Relaxed structures: Fm-3m KI(100) on P-3m1 CaZn2As2(0001)

3 cells of KI(100) on 5 of CaZn2As2(0001), with [001] along [1-100]; the film is strained by +2.1% and −1.8% in the plane and +0.2% along its normal. The learned potential PET-MAD placed the film on the substrate, for up to three pairs of terminations. DFT then relaxed up to 6 Å on each side of the interface, with the rest of the substrate held and the rest of the film rigid, and the same atoms of each slab alone.

The interface (40 As, 20 Ca, 18 I, 18 K and 40 Zn atoms), relaxed in r2SCAN+rVV10:
136
Lattice="0 7.1596 0 -10.3339 -3.5798 0 0 0 60.48" pbc="T T F"
Zn -8.267 -2.385 7.174
Zn -6.2 1.195 7.174
Zn -2.067 1.195 7.174
Zn -4.133 4.774 7.174
Zn 0 4.774 7.174
As -6.203 -1.193 7.548
As -8.27 2.387 7.548
As -4.136 2.387 7.548
As -0.003 2.387 7.548
As -2.07 5.967 7.548
Ca -10.332 -3.575 9.487
Ca -8.265 0.005 9.487
Ca -4.131 0.005 9.487
Ca -6.198 3.585 9.487
Ca -2.064 3.585 9.487
As -8.267 -2.386 11.288
As -6.2 1.194 11.288
As -2.067 1.194 11.288
As -4.134 4.773 11.288
As 0 4.773 11.288
Zn -6.2 -1.193 12.055
Zn -8.267 2.386 12.055
Zn -4.134 2.386 12.055
Zn 0 2.386 12.055
Zn -2.067 5.966 12.055
Zn -8.267 -2.387 13.87
Zn -6.2 1.193 13.87
Zn -2.067 1.193 13.87
Zn -4.134 4.773 13.87
Zn 0 4.773 13.87
As -6.2 -1.193 14.642
As -8.267 2.386 14.642
As -4.134 2.386 14.642
As 0 2.386 14.642
As -2.067 5.966 14.642
Ca -8.267 0 16.444
Ca -4.134 0 16.444
Ca 0 0 16.444
Ca -6.2 3.58 16.444
Ca -2.067 3.58 16.444
As -8.267 -2.387 18.246
As -6.2 1.193 18.246
As -2.067 1.193 18.246
As -4.134 4.773 18.246
As 0 4.773 18.246
Zn -6.2 -1.193 19.018
Zn -8.267 2.386 19.018
Zn -4.134 2.386 19.018
Zn 0 2.386 19.018
Zn -2.067 5.966 19.018
Zn -8.267 -2.387 20.833
Zn -6.2 1.193 20.833
Zn -2.067 1.193 20.833
Zn -4.134 4.773 20.833
Zn 0 4.773 20.833
As -6.2 -1.193 21.605
As -8.267 2.386 21.605
As -4.134 2.386 21.605
As 0 2.386 21.605
As -2.067 5.966 21.605
Ca -8.267 0 23.407
Ca -4.134 0 23.407
Ca 0 0 23.407
Ca -6.2 3.58 23.407
Ca -2.067 3.58 23.407
As -8.267 -2.387 25.209
As -6.2 1.193 25.209
As -2.067 1.193 25.209
As -4.134 4.773 25.209
As 0 4.773 25.209
Zn -6.2 -1.193 25.981
Zn -8.267 2.386 25.981
Zn -4.134 2.386 25.981
Zn 0 2.386 25.981
Zn -2.067 5.966 25.981
Zn -8.267 -2.387 27.796
Zn -6.2 1.193 27.796
Zn -2.067 1.193 27.796
Zn -4.134 4.773 27.796
Zn 0 4.773 27.796
As -6.195 -1.196 28.562
As -8.257 2.386 28.563
As -4.144 2.383 28.562
As -0.002 2.392 28.563
As -2.082 5.965 28.564
Ca -8.217 -0.009 30.343
Ca -2.127 3.572 30.344
Ca -0.003 7.139 30.288
Ca -4.176 0.027 30.401
Ca -6.165 3.605 30.399
As -8.258 -2.399 32.244
As -2.082 1.186 32.245
As -0.004 4.716 32.193
As -6.192 1.253 32.35
Zn -0.002 2.325 32.45
As -4.153 4.833 32.352
Zn -8.317 2.377 32.583
Zn -2.025 5.96 32.586
Zn -6.248 -1.129 32.957
Zn -4.096 2.449 32.951
K -3.421 -0.902 35.714
K -6.92 2.686 35.688
K -0.014 2.853 35.708
I -6.821 -0.935 35.788
I -3.525 2.641 35.794
I -0.007 6.427 35.904
I -3.468 -0.92 39.235
I -6.899 2.658 39.228
I -0.018 2.733 39.224
K -6.906 -0.932 39.297
K -3.463 2.654 39.29
K -0.013 6.313 39.312
I -6.918 -0.913 42.766
K -3.473 -0.913 42.766
K -6.918 2.667 42.766
I -3.473 2.667 42.766
K -0.029 2.667 42.766
I -0.029 6.246 42.766
K -6.918 -0.913 46.281
I -3.473 -0.913 46.281
I -6.918 2.667 46.281
K -3.473 2.667 46.281
I -0.029 2.667 46.281
K -0.029 6.246 46.281
I -6.912 -0.907 49.77
K -3.466 -0.906 49.796
K -6.911 2.673 49.796
I -3.467 2.673 49.77
K -0.022 2.673 49.796
I -0.022 6.253 49.77
K -6.915 -0.908 53.242
K -3.471 2.672 53.242
K -0.026 6.252 53.242
I -3.472 -0.905 53.306
I -6.916 2.675 53.306
I -0.027 2.675 53.306

The strained slab of Fm-3m KI(100) alone (18 I and 18 K atoms), relaxed in r2SCAN+rVV10:
36
Lattice="0 7.1596 0 -10.3339 -3.5798 0 0 0 30.72" pbc="T T F"
I -6.916 -0.903 6.578
K -3.471 -0.907 6.643
K -6.916 2.673 6.643
I -3.472 2.676 6.578
K -0.026 2.673 6.643
I -0.027 6.256 6.578
K -6.916 -0.911 10.088
I -3.472 -0.908 10.114
I -6.917 2.671 10.114
K -3.472 2.669 10.088
I -0.028 2.671 10.114
K -0.027 6.249 10.088
I -6.918 -0.913 13.602
K -3.473 -0.913 13.602
K -6.918 2.667 13.602
I -3.473 2.667 13.602
K -0.029 2.667 13.602
I -0.029 6.246 13.602
K -6.918 -0.913 17.117
I -3.473 -0.913 17.117
I -6.918 2.667 17.117
K -3.473 2.667 17.117
I -0.029 2.667 17.117
K -0.029 6.246 17.117
I -6.912 -0.907 20.606
K -3.466 -0.906 20.632
K -6.911 2.673 20.632
I -3.467 2.673 20.606
K -0.022 2.673 20.632
I -0.022 6.253 20.606
K -6.915 -0.908 24.078
I -3.472 -0.905 24.142
I -6.916 2.675 24.142
K -3.471 2.672 24.078
I -0.027 2.675 24.142
K -0.026 6.252 24.078
